Relaxed structures: NaNiSO4F

One point defect at a time was put into NaNiSO4F: F vacancy; Na vacancy. The perfect cell has 32 atoms. Its lattice was held, and the atoms relaxed.

NaNiSO4F (C2/c), spin-polarized, not the ground state, relaxed in r2SCAN:
{"group": "C2/c", "cell": {"a": 6.581, "b": 8.524, "c": 7.079, "beta": 114.82}, "sites": [["F", "4e", 0, 0.0863, 0.25], ["Na", "4e", 0, 0.3366, 0.25], ["Ni", "4a", 0, 0, 0], ["O", "8f", 0.1068, 0.2181, 0.6444], ["O", "8f", 0.1689, 0.4205, 0.9065], ["S", "4e", 0, 0.3173, 0.75]]}

NaNiSO4F (C2/c), spin-polarized, not the ground state, relaxed in PBEsol:
{"group": "C2/c", "cell": {"a": 6.581, "b": 8.515, "c": 7.09, "beta": 115.09}, "sites": [["F", "4e", 0, 0.0865, 0.25], ["Na", "4e", 0, 0.3375, 0.25], ["Ni", "4a", 0, 0, 0], ["O", "8f", 0.1074, 0.2157, 0.6439], ["O", "8f", 0.1708, 0.4193, 0.9075], ["S", "4e", 0, 0.3153, 0.75]]}

A neutral F vacancy in NaNiSO4F (C2/c), 32-atom cell, spin-polarized, not the ground state, relaxed in r2SCAN:
31
Lattice="6.581 0 0.0191 -0.3003 -4.2619 -6.4263 -0.3003 4.2619 -6.4263" pbc="T T T"
F 5.239 -0.7 -11.263
O 2.573 -0.66 -10.208
Ni 4.486 -0.007 -9.656
O -0.185 0.675 -9.043
O 4.731 -1.892 -8.75
O 1.464 2.417 -8.693
S 3.738 -2.726 -8.021
Na 0.447 -1.46 -8.03
F 3.738 0.709 -8.021
S 0.447 1.552 -8.03
Na 3.738 2.846 -8.021
O 2.745 -1.892 -7.292
O 6.012 2.417 -7.349
O 4.467 -3.606 -7.076
O 1.08 0.675 -7.018
Ni 2.989 -0.007 -6.386
O 4.903 -0.66 -5.834
O 1.592 3.578 -5.801
O -0.007 -2.376 -5.572
O 3.237 1.849 -5.439
Na 5.583 1.428 -4.909
S 5.551 -1.553 -4.84
F 2.237 -0.7 -4.778
S 2.224 2.709 -4.775
Na 2.193 -2.834 -4.707
O 4.539 -2.413 -4.177
O 1.201 1.886 -4.062
O 6.184 -0.683 -3.815
Ni 1.426 0.018 -3.088
O 3.309 0.656 -2.54
Ni 0.069 0.018 -0.121

A neutral F vacancy in NaNiSO4F (C2/c), 32-atom cell, spin-polarized, not the ground state, relaxed in PBEsol:
31
Lattice="6.5806 0 0.0008 -0.2825 -4.2576 -6.4211 -0.2825 4.2576 -6.4211" pbc="T T T"
F 5.254 -0.725 -11.234
O 2.604 -0.679 -10.191
Ni 4.507 -0.01 -9.644
O -0.168 0.708 -9.043
O 4.768 -1.871 -8.746
O 1.493 2.462 -8.692
S 3.76 -2.71 -8.026
Na 0.469 -1.437 -8.026
F 3.76 0.728 -8.026
S 0.469 1.592 -8.026
Na 3.76 2.859 -8.026
O 6.027 2.462 -7.36
O 2.751 -1.871 -7.305
O 4.487 -3.596 -7.07
O 1.107 0.708 -7.009
Ni 3.012 -0.01 -6.408
O 4.915 -0.679 -5.861
O 1.587 3.564 -5.794
O 0.015 -2.407 -5.575
O 3.252 1.828 -5.448
S 5.568 -1.573 -4.857
Na 5.591 1.404 -4.927
F 2.265 -0.725 -4.818
S 2.234 2.684 -4.774
Na 2.212 -2.854 -4.703
O 4.55 -2.43 -4.182
O 1.206 1.85 -4.057
O 6.215 -0.693 -3.837
Ni 1.459 0.013 -3.147
O 3.315 0.661 -2.561
Ni 0.045 0.013 -0.063

A neutral Na vacancy in NaNiSO4F (C2/c), 32-atom cell, spin-polarized, not the ground state, relaxed in r2SCAN:
31
Lattice="6.581 0 0.0191 -0.3003 -4.2619 -6.4263 -0.3003 4.2619 -6.4263" pbc="T T T"
F 5.256 -0.678 -11.269
O 2.635 -0.709 -10.278
Ni 4.534 -0.033 -9.609
O -0.211 0.753 -9.046
O 4.726 -1.883 -8.756
O 1.463 2.457 -8.714
S 3.738 -2.702 -8.021
F 3.738 0.665 -8.021
S 0.447 1.583 -8.03
Na 3.738 2.835 -8.021
O 2.75 -1.883 -7.286
O 6.012 2.457 -7.328
O 4.423 -3.605 -7.05
O 1.105 0.753 -7.015
Ni -0.291 -4.222 -6.458
Ni 2.941 -0.033 -6.433
O 4.84 -0.709 -5.764
O 1.593 3.575 -5.82
O -0.045 -2.439 -5.464
O 3.263 1.833 -5.539
Na 2.231 -2.856 -4.814
S 5.521 -1.58 -4.784
F 2.219 -0.678 -4.773
Na 5.545 1.406 -4.801
S 2.255 2.682 -4.831
O 1.239 1.823 -4.171
O 4.513 -2.429 -4.077
O 6.183 -0.687 -3.796
Ni 1.485 0.04 -3.176
O 3.353 0.657 -2.566
F 0.748 0.728 -1.604

A neutral Na vacancy in NaNiSO4F (C2/c), 32-atom cell, spin-polarized, not the ground state, relaxed in PBEsol:
31
Lattice="6.5806 0 0.0008 -0.2825 -4.2576 -6.4211 -0.2825 4.2576 -6.4211" pbc="T T T"
F 5.283 -0.675 -11.271
O 2.673 -0.718 -10.272
Ni 4.558 -0.029 -9.616
O -0.196 0.755 -9.046
O 4.764 -1.853 -8.757
O 1.493 2.467 -8.715
S 3.76 -2.674 -8.026
F 3.76 0.662 -8.026
S 0.469 1.591 -8.026
Na 3.76 2.842 -8.026
O 2.756 -1.853 -7.295
O 6.026 2.467 -7.337
O 4.446 -3.585 -7.047
O 1.135 0.755 -7.006
Ni -0.274 -4.223 -6.455
Ni 2.962 -0.029 -6.436
O 4.846 -0.718 -5.78
O 1.601 3.561 -5.826
O -0.024 -2.455 -5.466
O 3.284 1.811 -5.546
Na 2.243 -2.858 -4.826
S 5.535 -1.595 -4.798
F 2.236 -0.675 -4.78
Na 5.559 1.399 -4.805
S 2.267 2.662 -4.833
O 1.246 1.802 -4.166
O 4.518 -2.447 -4.085
O 6.201 -0.696 -3.805
Ni 1.496 0.034 -3.176
O 3.356 0.673 -2.584
F 0.752 0.726 -1.605
